Relaxed structures: Fm-3m SrSe(100) on Pnma SrCaSn(100)

5 cells of SrSe(100) on 2 of SrCaSn(100), with [031] along [001]; the film is strained by +4.0% and −2.8% in the plane and +0.1% along its normal. The learned potential PET-MAD placed the film on the substrate, for up to three pairs of terminations. DFT then relaxed up to 6 Å on each side of the interface, with the rest of the substrate held and the rest of the film rigid, and the same atoms of each slab alone.

The interface (24 Ca, 30 Se, 24 Sn and 54 Sr atoms), relaxed in r2SCAN+rVV10:
132
Lattice="0 9.6068 0 -10.2823 0 0 0 0 56" pbc="T T F"
Sr -8.998 7.885 6.795
Sr -3.857 7.885 6.795
Ca -9.001 3.959 7.43
Ca -3.86 3.959 7.43
Sn -6.426 5.95 8.049
Sn -1.285 5.95 8.049
Sn -8.998 1.097 8.641
Sn -3.856 1.097 8.641
Ca -6.425 9.056 9.286
Ca -1.284 9.056 9.286
Sr -6.425 3.086 10.255
Sr -1.284 3.086 10.255
Sr -8.994 6.578 10.685
Sr -3.853 6.578 10.685
Ca -8.998 0.694 11.795
Ca -3.857 0.694 11.795
Sn -6.426 8.554 12.496
Sn -1.285 8.554 12.496
Sn -8.997 3.751 12.73
Sn -3.856 3.751 12.73
Ca -6.426 5.484 13.463
Ca -1.285 5.484 13.463
Sr -6.426 1.752 14.535
Sr -1.285 1.752 14.535
Sr -8.997 7.855 14.899
Sr -3.856 7.855 14.899
Ca -8.997 4.123 15.972
Ca -3.856 4.123 15.972
Sn -6.426 5.856 16.705
Sn -1.285 5.856 16.705
Sn -8.997 1.053 16.938
Sn -3.856 1.053 16.938
Ca -6.426 8.927 17.671
Ca -1.285 8.927 17.671
Sr -6.426 3.052 18.744
Sr -1.285 3.052 18.744
Sr -8.997 6.555 19.108
Sr -3.856 6.555 19.108
Ca -8.997 0.68 20.18
Ca -3.856 0.68 20.18
Sn -6.426 8.554 20.913
Sn -1.285 8.554 20.913
Sn -8.997 3.751 21.147
Sn -3.856 3.751 21.147
Ca -6.426 5.484 21.88
Ca -1.285 5.484 21.88
Sr -6.426 1.752 22.953
Sr -1.285 1.752 22.953
Sr -8.997 7.855 23.316
Sr -3.856 7.855 23.316
Ca -8.997 4.123 24.389
Ca -3.856 4.123 24.389
Sn -6.426 5.856 25.122
Sn -1.285 5.856 25.122
Sn -8.997 1.053 25.355
Sn -3.856 1.053 25.355
Ca -6.406 8.932 26.141
Ca -1.331 8.871 26.169
Sr -6.359 3.027 27.113
Sr -1.325 3.122 27.121
Sr -9.01 6.462 27.385
Sr -4.151 6.418 27.885
Ca -8.97 0.678 28.52
Ca -3.777 0.504 28.707
Sn -1.112 8.374 29.445
Sn -6.449 8.745 29.366
Sn -3.719 3.521 29.571
Sn -9.136 3.942 29.71
Ca -1.62 5.477 30.565
Sr -6.423 2.455 30.807
Ca -8.602 7.079 30.756
Sr -1.06 1.793 30.875
Sr -5.247 6.233 33.358
Se -2.147 5.249 33.52
Sr -9.371 4.217 33.578
Se -8.415 7.11 33.615
Sr -1.311 8.18 33.551
Se -4.305 9.136 33.642
Sr -7.361 0.317 33.72
Se -0.211 1.387 33.716
Sr -3.396 2.425 33.712
Se -6.372 3.286 33.705
Se -5.312 6.184 36.627
Se -9.439 4.261 36.719
Sr -2.229 5.248 36.7
Sr -8.406 7.127 36.733
Se -1.201 8.111 36.705
Sr -4.287 9.06 36.72
Se -7.394 0.413 36.75
Sr -0.199 1.386 36.77
Se -3.279 2.371 36.755
Sr -6.365 3.321 36.768
Sr -7.38 0.427 39.843
Se -0.183 1.388 39.843
Sr -3.268 2.349 39.843
Se -6.352 3.309 39.843
Sr -9.437 4.27 39.843
Se -2.239 5.231 39.843
Sr -5.324 6.191 39.843
Se -8.409 7.152 39.843
Sr -1.211 8.113 39.843
Se -4.296 9.073 39.843
Se -7.38 0.427 42.971
Sr -0.183 1.388 42.971
Se -3.268 2.349 42.971
Sr -6.352 3.309 42.971
Se -9.437 4.27 42.971
Sr -2.239 5.231 42.971
Se -5.324 6.191 42.971
Sr -8.409 7.152 42.971
Se -1.211 8.113 42.971
Sr -4.296 9.073 42.971
Sr -7.371 0.428 46.102
Se -0.182 1.391 46.076
Sr -3.258 2.35 46.102
Se -6.351 3.313 46.076
Sr -9.428 4.271 46.102
Se -2.238 5.234 46.076
Sr -5.315 6.192 46.102
Se -8.408 7.155 46.076
Sr -1.202 8.114 46.102
Se -4.295 9.077 46.076
Sr -0.179 1.389 49.132
Sr -6.348 3.311 49.132
Sr -2.235 5.232 49.132
Sr -8.404 7.153 49.132
Sr -4.292 9.075 49.132
Se -7.377 0.429 49.217
Se -3.264 2.35 49.217
Se -9.434 4.272 49.217
Se -5.321 6.193 49.217
Se -1.208 8.115 49.217

The strained slab of Fm-3m SrSe(100) alone (30 Se and 30 Sr atoms), relaxed in r2SCAN+rVV10:
60
Lattice="0 9.6068 0 -10.2823 0 0 0 0 28.8" pbc="T T F"
Se -0.178 1.387 6.591
Se -6.345 3.307 6.593
Se -2.234 5.23 6.593
Se -8.405 7.15 6.593
Se -4.291 9.072 6.592
Sr -7.375 0.425 6.675
Sr -3.265 2.348 6.675
Sr -9.431 4.267 6.677
Sr -5.317 6.189 6.676
Sr -1.206 8.111 6.676
Se -7.379 0.426 9.73
Sr -0.178 1.385 9.701
Se -3.264 2.347 9.731
Sr -6.347 3.305 9.705
Se -9.433 4.267 9.731
Sr -2.233 5.226 9.703
Se -5.322 6.19 9.73
Sr -8.404 7.15 9.703
Se -1.21 8.111 9.731
Sr -4.29 9.071 9.704
Sr -7.379 0.425 12.836
Se -0.182 1.385 12.836
Sr -3.267 2.346 12.836
Se -6.351 3.307 12.836
Sr -9.436 4.268 12.836
Se -2.238 5.228 12.836
Sr -5.323 6.189 12.836
Se -8.408 7.15 12.836
Sr -1.21 8.11 12.836
Se -4.295 9.071 12.836
Se -7.379 0.425 15.964
Sr -0.182 1.385 15.964
Se -3.267 2.346 15.964
Sr -6.351 3.307 15.964
Se -9.436 4.268 15.964
Sr -2.238 5.228 15.964
Se -5.323 6.189 15.964
Sr -8.408 7.15 15.964
Se -1.21 8.11 15.964
Sr -4.295 9.071 15.964
Sr -7.37 0.426 19.094
Se -0.181 1.389 19.068
Sr -3.257 2.347 19.094
Se -6.35 3.31 19.068
Sr -9.427 4.269 19.094
Se -2.237 5.232 19.068
Sr -5.314 6.19 19.094
Se -8.407 7.153 19.068
Sr -1.201 8.111 19.094
Se -4.294 9.074 19.068
Sr -0.178 1.387 22.124
Sr -6.347 3.308 22.124
Sr -2.234 5.23 22.124
Sr -8.403 7.151 22.124
Sr -4.29 9.072 22.124
Se -7.376 0.427 22.209
Se -3.263 2.348 22.209
Se -9.433 4.27 22.209
Se -5.32 6.191 22.209
Se -1.207 8.112 22.209
